Relaxed surfaces of Si12O23 (P2)

Miller indices refer to the conventional cell with roughly a = 8.6 Å, b = 9.7 Å, c = 10.6 Å, beta = 90.8°. A slab's termination, or an adsorbate's site, needn't be the most stable one. Unless it was free, the lattice is the bulk crystal's, which may come from another functional.

A (101) slab (92 O and 48 Si atoms), relaxed in r2SCAN with the first 62 atoms held:
140
Lattice="9.7424 0 0 0 13.5918 0 0 0 26.4712" pbc="T T F"
Si 8.545 12.459 11.049
Si 1.204 5.223 11.11
Si 6.017 5.564 11.072
Si 3.558 12.42 11.094
O 5.515 1.642 11.342
O 3.077 8.384 11.286
O 8.214 8.408 11.378
O 0.273 13 11.403
O 2.708 0.153 11.525
Si 0.222 2.921 11.549
Si 4.564 2.921 11.549
O 7.529 5.839 11.521
Si 2.2 9.717 11.549
Si 7.274 9.717 11.549
O 5.092 12.641 11.537
O 7.529 0.003 11.578
O 2.708 5.689 11.573
O 5.092 6.793 11.561
O 0.273 6.433 11.696
O 8.214 11.026 11.72
O 5.515 4.2 11.757
O 3.077 11.05 11.813
Si 6.017 0.278 12.027
Si 1.204 0.619 11.988
Si 3.558 7.014 12.004
Si 8.545 6.975 12.049
O 8.94 2.912 12.838
O 1.264 9.46 12.827
O 3.629 2.787 12.863
O 6.331 9.645 12.864
O 5.969 0.43 13.63
O 1.156 0.499 13.619
O 3.515 7.231 13.607
O 8.443 7.173 13.641
Si 8.576 2.922 14.412
Si 1.165 9.653 14.415
Si 3.599 2.909 14.48
Si 6.119 9.736 14.466
O 7.004 3.172 14.708
O 1.658 5.77 14.673
O 6.532 5.769 14.725
O 4.071 12.571 14.701
O 9.016 12.556 14.722
O 9.367 9.93 14.771
O 4.565 10.006 14.827
Si 0.232 0.253 14.923
Si 5.029 0.253 14.923
O 2.074 3.205 14.92
Si 2.605 7.049 14.923
Si 7.488 7.049 14.923
O 2.074 10.894 14.926
O 4.565 4.092 15.019
O 4.071 1.527 15.144
O 9.016 1.543 15.124
O 9.367 4.168 15.075
O 6.532 8.33 15.121
O 7.004 10.926 15.138
O 1.658 8.328 15.173
Si 1.165 4.445 15.431
Si 6.119 4.362 15.38
Si 3.599 11.189 15.365
Si 8.576 11.177 15.433
O 2.185 0.057 7.119
O 7.056 0.081 7.221
O 9.504 6.79 7.23
O 4.608 6.925 7.209
O 9.608 1.836 7.636
Si 1.339 1.238 7.935
O 4.762 1.829 7.921
O 4.056 4.395 7.913
O 7.164 8.504 7.894
O 2.3 8.689 7.901
O 6.529 11.11 7.921
O 1.475 11.249 7.97
O 2.254 2.546 8.105
O 8.808 4.342 8.05
Si 8.657 7.919 8.132
Si 6.198 1.143 8.19
Si 3.744 8.007 8.154
O 9.529 9.262 8.261
Si 4.59 5.811 8.449
O 4.699 9.279 8.392
Si 7.041 12.542 8.449
O 7.166 2.383 8.527
Si 3.749 2.94 8.54
Si 9.493 5.721 8.518
Si 2.113 12.646 8.46
Si 8.712 2.819 8.586
Si 6.248 9.659 8.59
Si 1.279 9.762 8.581
O 1.207 0.222 9.22
O 3.565 6.811 9.278
O 5.995 13.521 9.281
O 5.856 5.501 9.431
O 8.582 6.818 9.355
O 8.333 12.324 9.416
O 1.03 5.335 9.453
O 3.349 12.288 9.46
O 9.152 2.756 10.14
O 3.731 3.051 10.162
O 6.432 9.821 10.185
O 1.362 9.905 10.186
O 1.082 0.098 16.279
O 5.83 0.115 16.311
O 3.465 6.849 16.261
O 8.323 6.96 16.299
O 6.428 4.373 17.002
O 3.779 11.203 17.012
O 8.896 11.285 17.032
O 1.377 4.544 17.058
O 8.652 2.984 17.233
O 3.552 3.063 17.214
O 6.043 9.855 17.208
Si 5.88 0.226 17.925
Si 3.515 7.029 17.868
Si 8.444 7.078 17.908
Si 0.565 11.138 17.903
Si 1.085 13.567 17.905
Si 7.704 4.109 18.001
Si 2.622 4.157 18.04
Si 5.054 10.907 18.01
O 5.039 7.399 18.213
O 0.163 7.68 18.206
Si 1.138 8.987 18.212
O 2.56 0.537 18.297
O 7.391 0.633 18.258
Si 3.41 1.913 18.398
Si 8.418 1.857 18.415
O 2.589 8.258 18.391
Si 5.931 8.723 18.399
O 8.285 5.549 18.462
O 3.208 5.579 18.54
O 5.592 12.335 18.516
O 0.066 1.043 18.645
O 4.908 1.333 18.619
O 7.401 8.097 18.647
O 2.553 3.05 19.295
O 7.637 3.055 19.303
O 5.048 9.836 19.296
O 0.553 10.145 19.282
